Relaxed structures: Pm-3m TbMg(100) on Pnma YCuS2(101)

4 cells of TbMg(100) on 1 of YCuS2(101), with [010] along [010]; the film is strained by +3.7% and −2.5% in the plane and −0.7% along its normal. The learned potential PET-MAD placed the film on the substrate, for up to three pairs of terminations. DFT then relaxed up to 6 Å on each side of the interface, with the rest of the substrate held and the rest of the film rigid, and the same atoms of each slab alone.

The interface (16 Cu, 16 Mg, 32 S, 16 Tb and 16 Y atoms), relaxed in r2SCAN+rVV10:
96
Lattice="3.9301 0 0 0 14.775 0 0 0 50.4" pbc="T T F"
S 2.942 13.543 6.974
Cu 2.939 0.883 7.616
S 2.946 8.019 7.918
Cu 0.978 9.18 8.014
S 0.976 1.746 8.431
Y 0.978 13.673 8.669
Y 0.982 6.372 9.024
S 0.982 10.989 9.309
S 2.947 4.801 9.774
Y 2.942 2.073 10.362
Y 2.947 9.597 10.392
S 2.945 14.127 10.762
S 0.982 7.755 11.265
Cu 2.952 6.309 11.499
Cu 0.982 0.026 11.942
S 0.977 2.325 12.145
S 2.948 10.79 12.75
Cu 2.948 13.07 12.864
Cu 0.983 6.803 13.386
S 2.948 5.438 13.637
S 0.983 13.757 14.071
Y 0.983 3.638 14.473
Y 0.983 11.002 14.524
S 0.983 8.36 15.055
S 2.948 2.145 15.454
Y 2.948 6.867 16.036
Y 2.948 14.278 15.985
S 2.948 11.523 16.439
S 0.983 5.067 16.872
Cu 2.948 3.702 17.124
Cu 0.983 12.21 17.645
S 0.983 14.49 17.76
S 2.948 8.163 18.398
Cu 2.948 10.443 18.513
Cu 0.983 4.177 19.034
S 2.948 2.811 19.286
S 0.983 11.131 19.719
Y 0.983 1.012 20.122
Y 0.983 8.376 20.173
S 0.983 5.734 20.703
S 2.948 14.293 21.103
Y 2.948 11.652 21.634
Y 2.948 4.24 21.685
S 2.948 8.896 22.087
S 0.983 2.441 22.52
Cu 2.948 1.076 22.772
Cu 0.983 9.584 23.293
S 0.983 11.864 23.408
S 2.956 5.597 24.013
Cu 2.952 7.853 24.166
Cu 0.98 1.327 24.553
S 2.944 14.773 24.899
S 0.989 8.551 25.362
Y 0.992 5.765 25.792
Y 0.978 13.042 25.885
S 0.977 3.094 26.017
Y 2.941 1.708 27.083
Y 2.956 8.938 27.228
S 2.942 11.704 27.353
S 2.958 6.181 27.757
S 0.982 14.757 28.018
Cu 1 5.38 29.113
Cu 1.002 12.689 29.087
S 0.994 9.049 29.234
Tb 2.959 14.669 30.1
Tb 2.961 10.911 30.189
Tb 2.967 3.691 30.314
Tb 2.962 7.269 30.346
Mg 0.996 12.794 31.974
Mg 0.998 1.712 32.117
Mg 0.998 5.449 32.147
Mg 0.997 9.134 32.232
Tb 2.962 11 33.946
Tb 2.963 14.646 33.928
Tb 2.963 3.569 33.994
Tb 2.963 7.258 33.999
Mg 0.998 1.726 35.841
Mg 0.998 5.42 35.841
Mg 0.998 9.114 35.841
Mg 0.998 12.807 35.841
Tb 2.963 3.573 37.722
Tb 2.963 7.267 37.722
Tb 2.963 10.96 37.722
Tb 2.963 14.654 37.722
Mg 0.999 1.726 39.586
Mg 0.999 5.42 39.586
Mg 0.999 9.113 39.586
Mg 0.999 12.807 39.586
Tb 2.96 3.573 41.486
Tb 2.96 7.267 41.486
Tb 2.96 10.961 41.486
Tb 2.96 14.654 41.486
Mg 0.997 1.726 43.42
Mg 0.997 5.42 43.42
Mg 0.997 9.114 43.42
Mg 0.997 12.807 43.42

The strained slab of Pm-3m TbMg(100) alone (16 Mg and 16 Tb atoms), relaxed in r2SCAN+rVV10:
32
Lattice="3.9301 0 0 0 14.775 0 0 0 26.88" pbc="T T F"
Tb 2.965 3.528 6.882
Tb 2.965 7.222 6.882
Tb 2.965 10.915 6.882
Tb 2.965 14.609 6.882
Mg 1 1.681 8.675
Mg 1 5.374 8.675
Mg 1 9.068 8.675
Mg 1 12.762 8.675
Tb 2.965 3.527 10.544
Tb 2.965 7.221 10.544
Tb 2.965 10.915 10.544
Tb 2.965 14.608 10.544
Mg 1 1.679 12.449
Mg 1 5.373 12.449
Mg 1 9.067 12.449
Mg 1 12.761 12.449
Tb 2.966 3.526 14.33
Tb 2.966 7.22 14.33
Tb 2.966 10.914 14.33
Tb 2.966 14.607 14.33
Mg 1.002 1.679 16.193
Mg 1.002 5.373 16.193
Mg 1.002 9.066 16.193
Mg 1.002 12.76 16.193
Tb 2.963 3.526 18.094
Tb 2.963 7.22 18.094
Tb 2.963 10.914 18.094
Tb 2.963 14.607 18.094
Mg 1 1.679 20.028
Mg 1 5.373 20.028
Mg 1 9.067 20.028
Mg 1 12.761 20.028

The interface (16 Cu, 16 Mg, 32 S, 16 Tb and 16 Y atoms), relaxed in r2SCAN+rVV10:
96
Lattice="3.9301 0 0 0 14.775 0 0 0 50.4" pbc="T T F"
S 2.942 13.543 7.112
Cu 2.939 0.883 7.754
S 2.946 8.019 8.056
Cu 0.978 9.18 8.152
S 0.976 1.746 8.569
Y 0.978 13.673 8.807
Y 0.982 6.372 9.162
S 0.982 10.989 9.447
S 2.947 4.801 9.912
Y 2.942 2.073 10.5
Y 2.947 9.597 10.53
S 2.945 14.127 10.901
S 0.982 7.755 11.403
Cu 2.952 6.309 11.637
Cu 0.982 0.026 12.08
S 0.977 2.325 12.283
S 2.948 10.79 12.888
Cu 2.948 13.07 13.003
Cu 0.983 6.803 13.524
S 2.948 5.438 13.775
S 0.983 13.757 14.209
Y 0.983 3.638 14.611
Y 0.983 11.002 14.662
S 0.983 8.36 15.193
S 2.948 2.145 15.592
Y 2.948 14.278 16.123
Y 2.948 6.867 16.174
S 2.948 11.523 16.577
S 0.983 5.067 17.01
Cu 2.948 3.702 17.262
Cu 0.983 12.21 17.783
S 0.983 14.49 17.898
S 2.948 8.163 18.536
Cu 2.948 10.443 18.651
Cu 0.983 4.177 19.172
S 2.948 2.811 19.424
S 0.983 11.131 19.857
Y 0.983 1.012 20.26
Y 0.983 8.376 20.311
S 0.983 5.734 20.842
S 2.948 14.293 21.241
Y 2.948 4.24 21.823
Y 2.948 11.652 21.772
S 2.948 8.896 22.225
S 0.983 2.441 22.658
Cu 2.948 1.076 22.91
Cu 0.983 9.584 23.431
S 0.983 11.864 23.546
S 2.988 5.622 24.126
Cu 2.998 7.898 24.325
Cu 0.914 1.526 24.82
S 2.873 0.174 25.073
S 1.05 8.581 25.539
Y 1.024 5.774 25.906
Y 0.89 13.11 25.9
S 0.897 3.131 26.488
S 2.867 11.719 27.179
Y 3.045 9.037 27.434
Y 2.862 1.627 27.499
S 2.993 6.328 27.757
S 0.869 14.618 28.045
Cu 3.273 12.994 29.233
S 1.112 9.045 29.409
Cu 3.165 4.835 29.508
Mg 1.215 6.55 29.933
Mg 1.295 11.459 30.165
Mg 1.193 3.283 30.3
Mg 1.245 14.636 30.446
Tb 3.17 8.98 31.596
Tb 3.161 1.674 32.307
Tb 3.192 5.261 32.277
Tb 3.209 12.753 32.313
Mg 1.234 10.684 33.833
Mg 1.223 7.315 33.879
Mg 1.218 3.466 34.103
Mg 1.222 14.588 34.099
Tb 3.19 1.63 35.891
Tb 3.19 5.324 35.891
Tb 3.19 9.017 35.891
Tb 3.19 12.711 35.891
Mg 1.225 3.477 37.772
Mg 1.225 7.17 37.772
Mg 1.225 10.864 37.772
Mg 1.225 14.558 37.772
Tb 3.187 1.633 39.66
Tb 3.187 5.326 39.66
Tb 3.187 9.02 39.66
Tb 3.187 12.714 39.66
Mg 1.224 3.479 41.545
Mg 1.224 7.173 41.545
Mg 1.224 10.867 41.545
Mg 1.224 14.561 41.545
Tb 3.187 1.632 43.367
Tb 3.187 5.326 43.367
Tb 3.187 9.019 43.367
Tb 3.187 12.713 43.367

The strained slab of Pm-3m TbMg(100) alone (16 Mg and 16 Tb atoms), relaxed in r2SCAN+rVV10:
32
Lattice="3.9301 0 0 0 14.775 0 0 0 26.88" pbc="T T F"
Mg 1.224 3.448 6.811
Mg 1.224 7.141 6.811
Mg 1.224 10.835 6.811
Mg 1.224 14.529 6.811
Tb 3.189 1.601 8.797
Tb 3.189 5.295 8.797
Tb 3.189 8.988 8.797
Tb 3.189 12.682 8.797
Mg 1.225 3.448 10.692
Mg 1.225 7.141 10.692
Mg 1.225 10.835 10.692
Mg 1.225 14.529 10.692
Tb 3.19 1.601 12.55
Tb 3.19 5.294 12.55
Tb 3.19 8.988 12.55
Tb 3.19 12.682 12.55
Mg 1.225 3.447 14.432
Mg 1.225 7.141 14.432
Mg 1.225 10.835 14.432
Mg 1.225 14.529 14.432
Tb 3.187 1.603 16.32
Tb 3.187 5.297 16.32
Tb 3.187 8.991 16.32
Tb 3.187 12.685 16.32
Mg 1.224 3.45 18.205
Mg 1.224 7.144 18.205
Mg 1.224 10.838 18.205
Mg 1.224 14.532 18.205
Tb 3.187 1.603 20.027
Tb 3.187 5.296 20.027
Tb 3.187 8.99 20.027
Tb 3.187 12.684 20.027
